Relaxed crystal structures

LiTaSe2 (P63/mmc), relaxed in r2SCAN:
{"group": "P6_3/mmc", "cell": {"a": 3.5, "c": 13.588}, "sites": [["Li", "2a", 0, 0, 0], ["Ta", "2b", 0, 0, 0.25], ["Se", "4f", "1/3", "2/3", 0.128]]}

LiCrSe2 (P-3m1), relaxed in r2SCAN:
{"group": "P-3m1", "cell": {"a": 3.692, "c": 6.256}, "sites": [["Li", "1b", 0, 0, 0.5], ["Cr", "1a", 0, 0, 0], ["Se", "2d", "1/3", "2/3", 0.2246]]}

LiMnSe2 (P3m1), relaxed in r2SCAN:
{"group": "P3m1", "cell": {"a": 4.002, "c": 6.924}, "sites": [["Mn", "1b", "1/3", "2/3", 0], ["Se", "1b", "1/3", "2/3", 0.3389], ["Li", "1c", "2/3", "1/3", 0.4827], ["Se", "1c", "2/3", "1/3", 0.8585]]}

ZnMnSe2 (P3m1), relaxed in r2SCAN:
{"group": "P3m1", "cell": {"a": 4.05, "c": 6.729}, "sites": [["Mn", "1b", "1/3", "2/3", 0], ["Se", "1b", "1/3", "2/3", 0.3779], ["Zn", "1c", "2/3", "1/3", 0.4982], ["Se", "1c", "2/3", "1/3", 0.8639]]}

ZnCoSe2 (R3m), relaxed in r2SCAN:
{"group": "R3m", "cell": {"a": 3.961, "c": 19.462}, "sites": [["Co", "3a", 0, 0, 0], ["Se", "3a", 0, 0, 0.1239], ["Zn", "3a", 0, 0, 0.5008], ["Se", "3a", 0, 0, 0.627]]}

MnFeSe2 (I-42d), relaxed in r2SCAN:
{"group": "I-42d", "cell": {"a": 5.673, "c": 11.747}, "sites": [["Mn", "4a", 0, 0, 0], ["Fe", "4b", 0, 0, 0.5], ["Se", "8d", 0.2602, 0.25, 0.125]]}

ZnCoSe2 (P-4m2), relaxed in r2SCAN:
{"group": "P-4m2", "cell": {"a": 3.959, "c": 11.217}, "sites": [["Co", "2g", 0, 0.5, 0.1216], ["Zn", "2g", 0, 0.5, 0.6279], ["Se", "1a", 0, 0, 0], ["Se", "2f", 0.5, 0.5, 0.2437], ["Se", "1d", 0, 0, 0.5]]}

KFeSe2 (C2/c), relaxed in r2SCAN:
{"group": "C2/c", "cell": {"a": 7.364, "b": 11.776, "c": 5.669, "beta": 113.63}, "sites": [["K", "4e", 0, 0.3615, 0.25], ["Fe", "4e", 0, 0.9964, 0.25], ["Se", "8f", 0.1995, 0.1124, 0.1096]]}

CsFeSe2 (C2), relaxed in r2SCAN:
{"group": "C2", "cell": {"a": 11.074, "b": 11.053, "c": 8.667, "beta": 110.42}, "sites": [["Cs", "4c", 0.3246, 0.25, 0.2894], ["Cs", "4c", 0.5807, -0.0095, 0.2868], ["Fe", "4c", 0.1677, 0.8728, 0.1628], ["Fe", "4c", 0.9261, 0.118, 0.1756], ["Se", "4c", 0.2454, -0.0025, -0.0052], ["Se", "2a", 0, 0.2397, 0], ["Se", "2a", 0, 0.745, 0], ["Se", "4c", 0.1015, -0.0082, 0.3521], ["Se", "4c", 0.3392, 0.7506, 0.3263]]}

MgCoSe2 (P-4m2), relaxed in r2SCAN:
{"group": "P-4m2", "cell": {"a": 4.058, "c": 11.538}, "sites": [["Co", "2g", 0, 0.5, 0.1146], ["Mg", "2g", 0, 0.5, 0.6344], ["Se", "1a", 0, 0, 0], ["Se", "2f", 0.5, 0.5, 0.2304], ["Se", "1d", 0, 0, 0.5]]}

ZnCoSe2 (P-4m2), relaxed in r2SCAN:
{"group": "P-4m2", "cell": {"a": 3.957, "c": 28.004}, "sites": [["Co", "1a", 0, 0, 0], ["Co", "2f", 0.5, 0.5, 0.0972], ["Co", "2e", 0, 0, 0.1945], ["Zn", "2f", 0.5, 0.5, 0.2949], ["Zn", "2e", 0, 0, 0.3974], ["Zn", "1c", 0.5, 0.5, 0.5], ["Se", "2g", 0, 0.5, 0.0486], ["Se", "2g", 0, 0.5, 0.8541], ["Se", "2g", 0, 0.5, 0.2434], ["Se", "2g", 0, 0.5, 0.6539], ["Se", "2g", 0, 0.5, 0.4487]]}

LiVSe2 (P-3m1), relaxed in r2SCAN:
{"group": "P-3m1", "cell": {"a": 3.692, "c": 6.305}, "sites": [["Li", "1b", 0, 0, 0.5], ["V", "1a", 0, 0, 0], ["Se", "2d", "1/3", "2/3", 0.2315]]}
